Relaxed structures from a DFT study of Re on Al's site at the intrinsic stacking fault on (111) in Al (Fm-3m)

They can include metastable forms, forms that only their symmetry keeps from distorting, and reference structures, such as a clean host or a free molecule. Many lattices were held, and may come from another functional. Learned potentials proposed many of the starting structures, and made any amorphous part.

A periodic cell with the fault and a point defect at one site (131 Al and 1 Re atoms), relaxed in r2SCAN:
132
Lattice="8.4618 -4.8854 0 0 9.7708 0 0 0 25.3872" pbc="T T T"
Al 5.64 -3.255 2.288
Al 8.459 -3.255 2.289
Al 4.235 -0.817 2.288
Al 7.049 -0.814 2.288
Al 2.823 1.63 2.289
Al 5.642 1.63 2.288
Al 1.41 4.076 2.288
Al 4.233 4.071 2.288
Al 7.047 4.069 2.288
Al 0.001 6.512 2.288
Al 2.82 6.512 2.288
Al 1.41 8.953 2.289
Al 2.825 -1.627 4.602
Al 5.642 -1.629 4.6
Al 1.41 0.814 4.625
Al 4.232 0.81 4.602
Al 7.051 0.814 4.587
Al 0.003 3.26 4.602
Al 2.817 3.26 4.602
Al 5.64 3.256 4.6
Al 8.457 3.258 4.602
Al 1.41 5.701 4.6
Al 4.231 5.7 4.587
Al 7.05 5.695 4.602
Al 7.057 -2.446 6.902
Al 2.823 -0.001 6.947
Al 5.651 -0.004 6.904
Al 8.461 0.01 6.904
Al 1.41 2.446 6.947
Al 4.225 2.439 6.902
Al 7.043 2.437 6.904
Al 2.822 4.896 6.904
Al 5.632 4.881 6.904
Al 8.459 4.884 6.947
Al 1.41 7.335 6.902
Al 4.239 7.322 6.904
Al 4.291 -0.849 9.189
Al 7.092 -0.834 9.216
Al 5.604 1.603 9.216
Al 8.459 1.674 9.216
Al 6.991 4.036 9.189
Al 1.41 4.141 9.189
Al 4.19 4.051 9.216
Al 5.679 6.489 9.216
Al 2.824 6.559 9.216
Al 1.41 -0.779 9.277
Al 0.031 1.611 9.277
Al 2.79 1.611 9.277
Al 7.109 -4.103 11.507
Al 2.819 -1.563 11.507
Al 5.643 -1.629 11.5
Re 1.41 0.814 11.521
Al 4.173 0.783 11.507
Al 7.051 0.814 11.508
Al 0.056 3.223 11.507
Al 2.765 3.223 11.507
Al 5.64 3.256 11.5
Al 1.41 5.702 11.5
Al 4.231 5.7 11.508
Al 0.002 8.208 11.507
Al 4.293 -0.85 13.843
Al 1.41 -0.79 13.772
Al 7.086 -0.831 13.797
Al 0.021 1.616 13.772
Al 2.8 1.616 13.772
Al 5.61 1.607 13.797
Al 8.459 1.667 13.797
Al 6.989 4.035 13.843
Al 1.41 4.143 13.843
Al 4.196 4.055 13.797
Al 5.673 6.492 13.797
Al 2.824 6.552 13.797
Al 2.822 -1.627 16.125
Al 5.652 -1.635 16.128
Al 1.41 0.814 16.111
Al 4.231 0.812 16.125
Al 7.051 0.814 16.109
Al 0.002 3.258 16.125
Al 2.819 3.258 16.125
Al 5.63 3.25 16.128
Al 8.46 3.258 16.125
Al 1.41 5.713 16.128
Al 4.231 5.7 16.109
Al 7.052 5.698 16.125
Al 7.051 -2.442 18.437
Al 2.824 -0.002 18.423
Al 5.644 -0.001 18.429
Al 8.461 0.003 18.429
Al 1.41 2.447 18.423
Al 4.231 2.443 18.437
Al 7.049 2.44 18.429
Al 2.822 4.889 18.429
Al 5.638 4.885 18.429
Al 8.458 4.883 18.423
Al 1.41 7.328 18.437
Al 4.233 7.326 18.429
Al 5.64 -3.256 20.746
Al 8.458 -3.255 20.745
Al 4.232 -0.815 20.744
Al 7.05 -0.814 20.746
Al 2.825 1.631 20.745
Al 5.642 1.63 20.746
Al 1.41 4.072 20.744
Al 4.233 4.072 20.746
Al 7.051 4.071 20.744
Al 0.001 6.512 20.746
Al 2.82 6.512 20.746
Al 1.41 8.952 20.745
Al 5.639 -1.627 23.053
Al 8.458 -1.623 23.053
Al 1.41 0.814 23.06
Al 4.237 0.814 23.053
Al 7.051 0.814 23.054
Al 2.824 3.262 23.053
Al 5.643 3.258 23.053
Al 8.459 3.251 23.053
Al 1.41 5.697 23.053
Al 4.231 5.7 23.054
Al 7.045 5.7 23.053
Al 2.824 8.137 23.053
Al 4.231 -2.441 25.367
Al 7.051 -2.443 25.365
Al 2.824 -0.002 25.364
Al 5.64 -0.001 25.367
Al 1.41 2.446 25.364
Al 4.231 2.443 25.365
Al 7.051 2.444 25.367
Al 0.001 4.885 25.367
Al 2.819 4.885 25.367
Al 5.642 4.884 25.367
Al 8.459 4.884 25.364
Al 1.41 7.328 25.365

A periodic cell with the fault and a point defect at one site (131 Al and 1 Re atoms), relaxed in r2SCAN:
132
Lattice="8.4618 -4.8854 0 0 9.7708 0 0 0 25.3872" pbc="T T T"
Al 5.641 -3.257 2.283
Al 8.461 -3.262 2.296
Al 4.236 -0.813 2.296
Al 7.054 -0.816 2.294
Al 2.821 1.628 2.32
Al 5.642 1.624 2.296
Al 1.414 4.075 2.296
Al 4.227 4.075 2.296
Al 7.049 4.069 2.294
Al 0 6.514 2.283
Al 2.821 6.517 2.294
Al 1.406 8.958 2.296
Al 2.821 -1.619 4.592
Al 5.651 -1.634 4.597
Al 1.406 0.812 4.639
Al 4.235 0.812 4.639
Al 7.061 0.808 4.597
Al 0.008 3.252 4.592
Al 2.821 3.261 4.639
Al 5.633 3.252 4.592
Al 8.452 3.252 4.597
Al 1.411 5.711 4.597
Al 4.23 5.711 4.597
Al 7.042 5.694 4.597
Al 7.089 -2.465 6.911
Al 4.231 -2.399 6.911
Al 5.693 -0.03 6.897
Al 7.014 2.421 6.911
Al 0.038 4.864 6.911
Al 2.821 4.945 6.897
Al 5.603 4.864 6.911
Al 8.41 4.856 6.897
Al 1.41 7.372 6.911
Al 2.821 0.04 6.962
Al 1.445 2.423 6.962
Al 4.197 2.423 6.962
Al 5.641 -3.257 9.193
Al 1.441 -0.759 9.195
Al 4.201 -0.759 9.195
Al 7.053 -0.815 9.187
Al 0.063 1.627 9.195
Re 2.821 1.628 9.217
Al 5.578 1.627 9.195
Al 1.443 4.017 9.195
Al 4.198 4.017 9.195
Al 7.05 4.07 9.187
Al 0 6.514 9.193
Al 2.821 6.515 9.187
Al 7.083 -4.048 11.476
Al 5.605 -1.613 11.476
Al 8.396 -1.59 11.507
Al 1.433 0.827 11.46
Al 4.208 0.827 11.46
Al 7.02 0.838 11.476
Al 2.821 3.231 11.46
Al 5.707 3.295 11.507
Al 1.406 5.66 11.476
Al 4.235 5.66 11.476
Al 2.821 8.066 11.507
Al 0.036 8.158 11.476
Al 5.641 -3.257 13.797
Al 1.415 -0.817 13.812
Al 4.226 -0.817 13.812
Al 7.038 -0.807 13.815
Al 0 1.634 13.812
Al 2.821 1.628 13.801
Al 5.642 1.634 13.812
Al 1.405 4.069 13.812
Al 4.236 4.069 13.812
Al 7.065 4.079 13.815
Al 0 6.514 13.797
Al 2.821 6.499 13.815
Al 5.642 -1.632 16.132
Al 8.459 -1.627 16.134
Al 1.405 0.811 16.124
Al 4.236 0.811 16.124
Al 7.055 0.815 16.132
Al 2.821 3.262 16.124
Al 5.644 3.259 16.134
Al 8.461 3.254 16.132
Al 1.408 5.702 16.132
Al 4.233 5.702 16.132
Al 7.048 5.7 16.132
Al 2.821 8.139 16.134
Al 7.051 -2.44 18.438
Al 0 0 18.436
Al 2.821 -0.004 18.435
Al 5.641 0 18.436
Al 8.459 -0.001 18.438
Al 1.407 2.445 18.435
Al 4.235 2.445 18.435
Al 7.052 2.445 18.438
Al 2.821 4.885 18.436
Al 5.644 4.884 18.438
Al 1.413 7.327 18.438
Al 4.229 7.327 18.438
Al 5.641 -3.257 20.75
Al 8.457 -3.256 20.749
Al 4.232 -0.819 20.749
Al 7.049 -0.813 20.75
Al 5.646 1.63 20.749
Al 1.407 4.074 20.749
Al 4.234 4.074 20.749
Al 7.054 4.072 20.75
Al 0 6.514 20.75
Al 2.821 6.512 20.75
Al 1.409 8.952 20.749
Al 2.821 1.628 20.755
Al 7.053 -4.072 23.06
Al 2.821 -1.627 23.059
Al 5.641 -1.627 23.06
Al 1.408 0.813 23.059
Al 4.233 0.813 23.059
Al 7.05 0.814 23.06
Al 0.001 3.256 23.059
Al 2.821 3.26 23.059
Al 5.64 3.256 23.059
Al 1.412 5.699 23.06
Al 4.23 5.699 23.06
Al 0 8.144 23.06
Al 7.051 -2.441 25.37
Al 2.821 -0.002 25.37
Al 5.645 -0.002 25.371
Al 8.46 -0.001 25.37
Al 1.408 2.444 25.37
Al 4.233 2.444 25.37
Al 7.052 2.445 25.37
Al 2.821 4.89 25.371
Al 5.643 4.884 25.37
Al 8.458 4.883 25.371
Al 1.412 7.327 25.37
Al 4.229 7.327 25.37

A periodic cell with the fault and a point defect at one site (131 Al and 1 Re atoms), relaxed in r2SCAN:
132
Lattice="8.4618 -4.8854 0 0 9.7708 0 0 0 25.3872" pbc="T T T"
Al 0 0 0.012
Al 5.649 -3.262 2.286
Al 1.417 -0.818 2.329
Al 4.242 -0.821 2.29
Al 7.052 -0.801 2.29
Al 0 1.636 2.329
Al 2.813 1.624 2.286
Al 5.63 1.622 2.29
Al 1.41 4.084 2.29
Al 4.22 4.064 2.29
Al 7.045 4.067 2.329
Al 0 6.523 2.286
Al 2.832 6.508 2.29
Al 7.082 -4.089 4.643
Al 2.876 -1.66 4.587
Al 5.681 -1.649 4.605
Al 1.38 0.797 4.643
Al 4.193 0.79 4.605
Al 7.05 0.859 4.605
Al 2.781 3.236 4.605
Al 5.586 3.225 4.587
Al 0 3.321 4.587
Al 1.412 5.745 4.605
Al 4.269 5.676 4.605
Al 0 8.178 4.643
Al 7.083 -2.5 6.892
Al 4.23 -2.442 6.895
Re 0 0 6.86
Al 2.756 0.001 6.892
Al 5.641 0 6.896
Al 1.379 2.386 6.892
Al 4.232 2.443 6.895
Al 7.085 2.498 6.892
Al 0 4.884 6.895
Al 2.821 4.885 6.896
Al 5.706 4.887 6.892
Al 1.377 7.384 6.892
Al 1.375 -0.794 9.124
Al 0 1.588 9.124
Al 7.086 4.091 9.124
Al 5.587 -3.226 9.192
Al 7.049 -0.86 9.175
Al 4.192 -0.789 9.175
Al 5.683 1.649 9.175
Al 2.875 1.66 9.192
Al 1.413 4.025 9.175
Al 4.269 4.097 9.175
Al 0 6.451 9.192
Al 2.779 6.534 9.175
Al 7.044 -4.067 11.45
Al 1.418 0.819 11.45
Al 0 8.133 11.45
Al 2.812 -1.624 11.5
Al 5.635 -1.62 11.498
Al 4.241 0.815 11.498
Al 7.047 0.805 11.498
Al 0 3.247 11.5
Al 2.827 3.265 11.498
Al 5.65 3.262 11.5
Al 1.414 5.69 11.498
Al 4.221 5.701 11.498
Al 5.641 -3.257 13.823
Al 1.41 -0.814 13.805
Al 4.232 -0.815 13.829
Al 7.051 -0.813 13.829
Al 0 1.629 13.805
Al 2.821 1.629 13.823
Al 5.64 1.628 13.829
Al 1.411 4.073 13.829
Al 4.23 4.071 13.829
Al 7.051 4.071 13.805
Al 0 6.514 13.823
Al 2.822 6.513 13.829
Al 7.05 -4.07 16.136
Al 2.819 -1.628 16.138
Al 5.64 -1.63 16.141
Al 1.412 0.815 16.136
Al 4.231 0.816 16.141
Al 7.053 0.813 16.141
Al 0 3.255 16.138
Al 2.822 3.256 16.141
Al 5.643 3.258 16.138
Al 1.408 5.699 16.141
Al 4.231 5.702 16.141
Al 0 8.14 16.136
Al 4.229 -2.442 18.444
Al 7.048 -2.441 18.442
Al 0 0 18.447
Al 2.824 0.002 18.442
Al 5.641 0 18.443
Al 1.413 2.445 18.442
Al 4.232 2.444 18.444
Al 7.051 2.439 18.442
Al 0 4.884 18.444
Al 2.821 4.885 18.443
Al 5.638 4.887 18.442
Al 1.411 7.324 18.442
Al 5.642 -3.257 20.756
Al 1.413 -0.816 20.756
Al 4.229 -0.815 20.756
Al 7.053 -0.816 20.756
Al 0 1.631 20.756
Al 2.82 1.628 20.756
Al 5.642 1.631 20.756
Al 1.409 4.07 20.756
Al 4.233 4.071 20.756
Al 7.049 4.07 20.756
Al 0 6.515 20.756
Al 2.82 6.516 20.756
Al 7.05 -4.07 23.066
Al 2.824 -1.63 23.064
Al 5.64 -1.63 23.064
Al 1.412 0.815 23.066
Al 4.23 0.816 23.064
Al 7.053 0.814 23.064
Al 0 3.261 23.064
Al 2.822 3.256 23.064
Al 5.638 3.255 23.064
Al 1.409 5.699 23.064
Al 4.231 5.701 23.064
Al 0 8.14 23.066
Al 4.235 -2.445 25.376
Al 7.055 -2.44 25.377
Al 2.821 -0.004 25.377
Al 5.641 0 25.365
Al 1.407 2.445 25.377
Al 4.227 2.441 25.376
Al 7.048 2.444 25.377
Al 0 4.89 25.376
Al 2.821 4.885 25.365
Al 5.641 4.881 25.377
Al 1.414 7.33 25.377

A periodic cell with the fault and a point defect at one site (131 Al and 1 Re atoms), relaxed in r2SCAN:
132
Lattice="8.4618 -4.8854 0 0 9.7708 0 0 0 25.3872" pbc="T T T"
Al 2.821 0.035 0.039
Al 1.441 2.425 0.039
Al 4.2 2.425 0.039
Al 5.641 -3.257 2.28
Al 1.441 -0.761 2.281
Al 4.2 -0.761 2.281
Al 7.052 -0.814 2.281
Al 0.061 1.628 2.281
Re 2.821 1.628 2.282
Al 5.58 1.628 2.281
Al 1.441 4.018 2.281
Al 4.2 4.018 2.281
Al 7.051 4.071 2.281
Al 0 6.514 2.28
Al 2.821 6.514 2.281
Al 1.439 0.831 4.522
Al 4.202 0.831 4.522
Al 2.821 3.224 4.522
Al 7.089 -4.049 4.567
Al 5.603 -1.608 4.567
Al 8.41 -1.599 4.584
Al 7.014 0.837 4.567
Al 5.693 3.287 4.584
Al 1.409 5.656 4.567
Al 4.232 5.656 4.567
Al 2.821 8.083 4.584
Al 0.038 8.163 4.567
Al 2.821 -0.007 6.842
Al 1.404 2.446 6.842
Al 4.237 2.446 6.842
Al 7.041 -2.437 6.883
Al 0.007 0.004 6.888
Al 5.634 0.004 6.888
Al 8.452 0.006 6.883
Al 7.062 2.449 6.883
Al 2.821 4.877 6.888
Al 5.651 4.891 6.883
Al 1.41 7.316 6.883
Al 4.231 7.316 6.883
Al 5.641 -3.257 9.188
Al 8.461 -3.254 9.179
Al 4.229 -0.817 9.179
Al 7.048 -0.812 9.18
Al 2.821 1.628 9.159
Al 5.642 1.631 9.179
Al 1.407 4.071 9.179
Al 4.234 4.071 9.179
Al 7.055 4.073 9.18
Al 0 6.514 9.188
Al 2.821 6.51 9.18
Al 1.412 8.954 9.179
Al 5.643 -1.627 11.498
Al 8.461 -1.628 11.5
Al 1.407 0.812 11.499
Al 4.234 0.812 11.499
Al 7.051 0.812 11.498
Al 2.821 3.261 11.499
Al 5.642 3.258 11.5
Al 8.46 3.259 11.498
Al 1.413 5.7 11.498
Al 4.228 5.7 11.498
Al 7.052 5.697 11.498
Al 2.821 8.141 11.5
Al 5.641 -3.257 13.826
Al 8.458 -3.256 13.829
Al 4.232 -0.818 13.829
Al 7.053 -0.815 13.828
Al 2.821 1.628 13.837
Al 5.645 1.629 13.829
Al 1.408 4.074 13.829
Al 4.234 4.074 13.829
Al 7.05 4.07 13.828
Al 0 6.514 13.826
Al 2.821 6.516 13.828
Al 1.409 8.953 13.829
Al 7.053 -4.073 16.148
Al 2.821 -1.628 16.148
Al 5.642 -1.627 16.148
Al 1.408 0.813 16.148
Al 4.233 0.813 16.148
Al 7.05 0.813 16.148
Al 0.001 3.257 16.148
Al 2.821 3.259 16.148
Al 5.641 3.257 16.148
Al 1.412 5.699 16.148
Al 4.229 5.699 16.148
Al -0.001 8.144 16.148
Al 7.052 -2.441 18.452
Al 2.821 -0.003 18.453
Al 5.645 -0.002 18.452
Al 8.46 -0.001 18.452
Al 1.407 2.444 18.453
Al 4.234 2.444 18.453
Al 7.051 2.444 18.452
Al 2.821 4.89 18.452
Al 5.643 4.885 18.452
Al 8.457 4.883 18.452
Al 1.412 7.327 18.452
Al 4.229 7.327 18.452
Al 5.641 -3.257 20.755
Al 1.406 -0.813 20.767
Al 4.235 -0.813 20.767
Al 7.054 -0.816 20.766
Al -0.001 1.624 20.767
Al 2.821 1.628 20.79
Al 5.642 1.624 20.767
Al 1.414 4.074 20.767
Al 4.227 4.074 20.767
Al 7.049 4.07 20.766
Al 0 6.514 20.755
Al 2.821 6.517 20.766
Al 2.821 -1.621 23.062
Al 5.652 -1.634 23.066
Al 1.404 0.811 23.109
Al 4.237 0.811 23.109
Al 7.062 0.808 23.066
Al 0.007 3.253 23.062
Al 2.821 3.264 23.109
Al 5.635 3.253 23.062
Al 8.451 3.251 23.066
Al 1.411 5.712 23.066
Al 4.231 5.712 23.066
Al 7.041 5.693 23.066
Al 7.089 -2.465 25.381
Al 4.232 -2.399 25.381
Al 5.694 -0.03 25.364
Al 7.014 2.42 25.381
Al 0.038 4.864 25.381
Al 2.821 4.946 25.364
Al 5.603 4.864 25.381
Al 8.409 4.855 25.364
Al 1.409 7.372 25.381

A periodic cell with the fault and a point defect at one site (131 Al and 1 Re atoms), relaxed in r2SCAN:
132
Lattice="8.4618 -4.8854 0 0 9.7708 0 0 0 25.3872" pbc="T T T"
Al 1.381 -0.797 2.217
Al 0 1.594 2.217
Al 7.081 4.088 2.217
Al 5.59 -3.227 2.28
Al 7.051 -0.857 2.262
Al 4.194 -0.792 2.262
Al 5.679 1.649 2.262
Al 2.872 1.658 2.28
Al 1.411 4.029 2.262
Al 4.267 4.093 2.262
Al 0 6.454 2.28
Al 2.783 6.535 2.262
Al 7.046 -4.068 4.532
Al 1.416 0.817 4.532
Al 0 8.136 4.532
Al 2.814 -1.624 4.579
Al 5.63 -1.623 4.576
Al 4.241 0.821 4.576
Al 7.052 0.802 4.576
Al 0 3.249 4.579
Al 2.832 3.263 4.576
Al 5.648 3.261 4.579
Al 1.41 5.687 4.576
Al 4.22 5.707 4.576
Al 4.227 -2.441 6.879
Al 7.047 -2.442 6.879
Al 0 0 6.856
Al 2.823 0.003 6.879
Al 5.641 0 6.89
Al 1.414 2.443 6.879
Al 4.235 2.445 6.879
Al 7.053 2.439 6.879
Al 0 4.881 6.879
Al 2.821 4.885 6.89
Al 5.639 4.889 6.879
Al 1.409 7.324 6.879
Al 5.637 -3.255 9.186
Al 1.414 -0.817 9.184
Al 4.232 -0.816 9.186
Al 7.052 -0.812 9.186
Al 0 1.633 9.184
Al 2.825 1.631 9.186
Al 5.639 1.628 9.186
Al 1.41 4.073 9.186
Al 4.23 4.07 9.186
Al 7.048 4.069 9.184
Al 0 6.509 9.186
Al 2.823 6.514 9.186
Al 7.05 -4.07 11.504
Al 2.822 -1.629 11.503
Al 5.641 -1.63 11.504
Al 1.412 0.815 11.504
Al 4.23 0.815 11.504
Al 7.052 0.815 11.504
Al 0 3.258 11.503
Al 2.82 3.256 11.504
Al 5.64 3.256 11.503
Al 1.409 5.7 11.504
Al 4.232 5.7 11.504
Al 0 8.14 11.504
Al 5.64 -3.256 13.835
Al 1.412 -0.815 13.834
Al 4.23 -0.815 13.834
Al 7.052 -0.815 13.834
Al 0 1.631 13.834
Al 2.822 1.629 13.835
Al 5.641 1.63 13.834
Al 1.409 4.07 13.834
Al 4.232 4.071 13.834
Al 7.05 4.07 13.834
Al 0 6.513 13.835
Al 2.82 6.515 13.834
Al 7.048 -4.069 16.154
Al 2.825 -1.631 16.152
Al 5.639 -1.628 16.152
Al 1.414 0.817 16.154
Al 4.232 0.816 16.152
Al 7.052 0.812 16.152
Al 0 3.262 16.152
Al 2.823 3.257 16.152
Al 5.637 3.255 16.152
Al 1.41 5.698 16.152
Al 4.23 5.701 16.152
Al 0 8.138 16.154
Al 5.641 0 18.448
Al 2.821 4.885 18.448
Al 4.235 -2.445 18.459
Al 7.053 -2.439 18.459
Al 0 0 18.482
Al 2.823 -0.003 18.459
Al 1.409 2.446 18.459
Al 4.227 2.441 18.459
Al 7.047 2.442 18.459
Al 0 4.89 18.459
Al 5.639 4.882 18.459
Al 1.414 7.328 18.459
Al 5.648 -3.261 20.759
Al 1.416 -0.817 20.806
Al 4.241 -0.821 20.762
Al 7.052 -0.802 20.762
Al 0 1.635 20.806
Al 2.814 1.624 20.759
Al 5.63 1.623 20.762
Al 1.41 4.084 20.762
Al 4.22 4.064 20.762
Al 7.046 4.068 20.806
Al 0 6.522 20.759
Al 2.832 6.508 20.762
Al 7.081 -4.088 23.121
Al 2.872 -1.658 23.058
Al 5.679 -1.649 23.076
Al 1.381 0.797 23.121
Al 4.194 0.792 23.076
Al 7.051 0.857 23.076
Al 2.783 3.236 23.076
Al 5.59 3.227 23.058
Al 0 3.316 23.058
Al 1.411 5.742 23.076
Al 4.267 5.678 23.076
Al 0 8.177 23.121
Al 7.082 -2.496 25.363
Al 4.231 -2.443 25.363
Re 0 0 25.363
Al 2.759 0 25.363
Al 5.641 0 25.363
Al 1.38 2.39 25.363
Al 4.231 2.443 25.363
Al 7.082 2.496 25.363
Al 0 4.885 25.363
Al 2.821 4.885 25.363
Al 5.702 4.885 25.363
Al 1.38 7.381 25.363
